Relaxed structures: P42/mnm RuO2(100) on R3m MoS2(0001)

5 cells of RuO2(100) on 8 of MoS2(0001), with [001] along [1-210]; the film is strained by +2.2% and −1.5% in the plane and −0.6% along its normal. The learned potential PET-MAD placed the film on the substrate, for up to three pairs of terminations. DFT then relaxed up to 6 Å on each side of the interface, with the rest of the substrate held and the rest of the film rigid, and the same atoms of each slab alone.

The interface (32 Mo, 60 O, 30 Ru and 64 S atoms), relaxed in r2SCAN+rVV10:
186
Lattice="3.1776 0 0 0 22.0148 0 0 0 50.4" pbc="T T F"
S 1.587 0.926 6.599
S 3.175 3.678 6.599
S 1.587 6.43 6.599
S 3.175 9.182 6.599
S 1.587 11.934 6.599
S 3.175 14.686 6.599
S 1.587 17.438 6.599
S 3.175 20.189 6.599
Mo 3.175 0.009 8.154
Mo 1.586 2.76 8.154
Mo 3.175 5.512 8.154
Mo 1.586 8.264 8.154
Mo 3.175 11.016 8.154
Mo 1.586 13.768 8.154
Mo 3.175 16.52 8.154
Mo 1.586 19.271 8.154
S 1.587 0.927 9.708
S 3.176 3.679 9.708
S 1.587 6.431 9.708
S 3.176 9.183 9.708
S 1.587 11.935 9.708
S 3.176 14.687 9.708
S 1.587 17.439 9.708
S 3.176 20.19 9.708
S 0 0 12.743
S 1.589 2.752 12.743
S 0 5.504 12.743
S 1.589 8.255 12.743
S 0 11.007 12.743
S 1.589 13.759 12.743
S 0 16.511 12.743
S 1.589 19.263 12.743
Mo 0 1.835 14.297
Mo 1.589 4.586 14.297
Mo 0 7.338 14.297
Mo 1.589 10.09 14.297
Mo 0 12.842 14.297
Mo 1.589 15.594 14.297
Mo 0 18.346 14.297
Mo 1.589 21.098 14.297
S 0 0 15.852
S 1.589 2.752 15.852
S 0 5.504 15.852
S 1.589 8.255 15.852
S 0 11.007 15.852
S 1.589 13.759 15.852
S 0 16.511 15.852
S 1.589 19.263 15.852
S 0 1.835 18.945
S 1.589 4.586 18.945
S 0 7.338 18.945
S 1.589 10.09 18.945
S 0 12.842 18.945
S 1.589 15.594 18.945
S 0 18.346 18.945
S 1.589 21.098 18.945
Mo 1.589 0.917 20.5
Mo 0 3.669 20.5
Mo 1.589 6.421 20.5
Mo 0 9.173 20.5
Mo 1.589 11.925 20.5
Mo 0 14.676 20.5
Mo 1.589 17.428 20.5
Mo 0 20.18 20.5
S 0 1.835 22.055
S 1.589 4.586 22.055
S 0 7.338 22.055
S 1.589 10.09 22.055
S 0 12.842 22.055
S 1.589 15.594 22.055
S 0 18.346 22.055
S 1.589 21.098 22.055
S 1.57 0.911 25.072
S 3.175 3.656 25.091
S 1.595 6.399 25.079
S 0.03 9.169 25.076
S 1.617 11.904 25.093
S 0.029 14.665 25.069
S 1.591 17.426 25.083
S 3.172 20.158 25.089
Mo 1.583 2.738 26.641
Mo 0.002 5.491 26.641
Mo 1.617 8.239 26.618
Mo 1.622 13.747 26.625
Mo 0.007 16.5 26.625
Mo 3.157 22.001 26.62
Mo 0.029 10.994 26.65
Mo 1.586 19.253 26.651
S 1.559 0.894 28.168
S 0.001 3.654 28.203
S 1.59 6.419 28.183
S 0.041 9.141 28.175
S 1.616 11.921 28.206
S 0.038 14.67 28.162
S 1.584 17.404 28.192
S 3.174 20.184 28.198
O 2.556 1.203 30.891
O 2.507 5.545 30.856
O 2.437 10.054 30.898
O 2.441 14.343 30.882
O 2.517 18.796 30.857
Ru 0.925 18.216 31.745
Ru 0.955 0.61 31.768
Ru 0.914 4.986 31.756
Ru 0.858 9.436 31.761
Ru 0.863 13.784 31.779
O 2.506 4.024 32.604
O 2.464 8.435 32.57
O 2.459 12.826 32.624
O 2.501 17.237 32.58
O 2.529 21.639 32.591
O 0.899 6.273 33.136
O 0.893 15.081 33.148
O 0.921 19.479 33.147
O 0.924 1.871 33.167
O 0.878 10.673 33.179
Ru 2.507 2.717 34.005
Ru 2.482 7.123 33.977
Ru 2.47 11.517 34.017
Ru 2.489 15.93 33.987
Ru 2.511 20.326 33.99
O 0.895 7.979 34.847
O 0.916 3.574 34.865
O 0.885 12.374 34.876
O 0.9 16.786 34.853
O 0.919 21.183 34.857
O 2.499 1.366 35.365
O 2.493 5.778 35.354
O 2.486 10.167 35.372
O 2.486 14.582 35.358
O 2.494 18.981 35.36
Ru 0.907 0.537 36.234
Ru 0.905 4.948 36.231
Ru 0.9 9.339 36.236
Ru 0.899 13.753 36.234
Ru 0.903 18.152 36.232
O 2.492 4.125 37.126
O 2.492 8.528 37.126
O 2.492 12.931 37.126
O 2.492 17.334 37.126
O 2.492 21.737 37.126
O 0.902 1.929 37.54
O 0.902 6.332 37.54
O 0.902 10.735 37.54
O 0.902 15.138 37.54
O 0.902 19.541 37.54
Ru 2.491 2.718 38.446
Ru 2.491 7.121 38.446
Ru 2.491 11.524 38.446
Ru 2.491 15.927 38.446
Ru 2.491 20.329 38.446
O 0.903 3.541 39.318
O 0.903 7.944 39.318
O 0.903 12.347 39.318
O 0.903 16.75 39.318
O 0.903 21.152 39.318
O 2.492 1.341 39.805
O 2.492 5.743 39.805
O 2.492 10.146 39.805
O 2.492 14.549 39.805
O 2.492 18.952 39.805
Ru 0.904 0.504 40.681
Ru 0.904 4.907 40.681
Ru 0.904 9.309 40.681
Ru 0.904 13.713 40.681
Ru 0.904 18.115 40.681
O 2.492 4.072 41.551
O 2.492 8.475 41.551
O 2.492 12.878 41.551
O 2.492 17.281 41.551
O 2.492 21.684 41.551
O 0.903 1.838 42.072
O 0.903 6.241 42.072
O 0.903 10.644 42.072
O 0.903 15.047 42.072
O 0.903 19.45 42.072
Ru 2.491 2.79 42.923
Ru 2.491 7.193 42.923
Ru 2.491 11.596 42.923
Ru 2.491 15.999 42.923
Ru 2.491 20.402 42.923
O 0.9 3.355 43.825
O 0.9 7.758 43.825
O 0.9 12.161 43.825
O 0.9 16.564 43.825
O 0.9 20.967 43.825

The strained slab of P42/mnm RuO2(100) alone (60 O and 30 Ru atoms), relaxed in r2SCAN+rVV10:
90
Lattice="3.1776 0 0 0 22.0148 0 0 0 26.88" pbc="T T F"
O 2.493 1.136 6.943
O 2.493 5.539 6.943
O 2.493 9.942 6.943
O 2.493 14.345 6.943
O 2.493 18.748 6.943
Ru 0.904 0.597 7.861
Ru 0.903 5 7.86
Ru 0.904 9.403 7.86
Ru 0.904 13.806 7.86
Ru 0.904 18.209 7.86
O 2.492 4.038 8.709
O 2.493 8.441 8.709
O 2.493 12.844 8.709
O 2.493 17.247 8.71
O 2.493 21.65 8.71
O 0.904 1.877 9.245
O 0.904 6.28 9.245
O 0.904 10.683 9.245
O 0.904 15.086 9.245
O 0.904 19.489 9.245
Ru 2.493 2.716 10.098
Ru 2.493 7.119 10.098
Ru 2.493 11.522 10.098
Ru 2.493 15.925 10.098
Ru 2.493 20.328 10.098
O 0.904 3.567 10.968
O 0.904 7.97 10.968
O 0.904 12.373 10.968
O 0.904 16.776 10.968
O 0.904 21.179 10.968
O 2.493 1.364 11.461
O 2.493 5.766 11.461
O 2.493 10.169 11.461
O 2.493 14.573 11.461
O 2.493 18.975 11.461
Ru 0.904 0.536 12.336
Ru 0.904 4.939 12.336
Ru 0.904 9.342 12.336
Ru 0.904 13.745 12.336
Ru 0.904 18.148 12.336
O 2.493 4.122 13.229
O 2.493 8.525 13.229
O 2.493 12.928 13.229
O 2.493 17.331 13.229
O 2.493 21.733 13.229
O 0.903 1.926 13.642
O 0.903 6.329 13.642
O 0.903 10.732 13.642
O 0.903 15.135 13.642
O 0.903 19.538 13.642
Ru 2.492 2.715 14.549
Ru 2.492 7.117 14.549
Ru 2.492 11.52 14.549
Ru 2.492 15.923 14.549
Ru 2.492 20.326 14.549
O 0.904 3.538 15.421
O 0.904 7.941 15.421
O 0.904 12.343 15.421
O 0.904 16.746 15.421
O 0.904 21.149 15.421
O 2.493 1.337 15.908
O 2.493 5.74 15.908
O 2.493 10.143 15.908
O 2.493 14.546 15.908
O 2.493 18.949 15.908
Ru 0.905 0.5 16.784
Ru 0.905 4.903 16.784
Ru 0.905 9.306 16.784
Ru 0.905 13.709 16.784
Ru 0.905 18.112 16.784
O 2.493 4.069 17.654
O 2.493 8.472 17.654
O 2.493 12.875 17.654
O 2.493 17.278 17.654
O 2.493 21.681 17.654
O 0.904 1.835 18.175
O 0.904 6.238 18.175
O 0.904 10.641 18.175
O 0.904 15.044 18.175
O 0.904 19.447 18.175
Ru 2.492 2.787 19.026
Ru 2.492 7.19 19.026
Ru 2.492 11.593 19.026
Ru 2.492 15.996 19.026
Ru 2.492 20.399 19.026
O 0.901 3.352 19.928
O 0.901 7.755 19.928
O 0.901 12.158 19.928
O 0.901 16.561 19.928
O 0.901 20.964 19.928
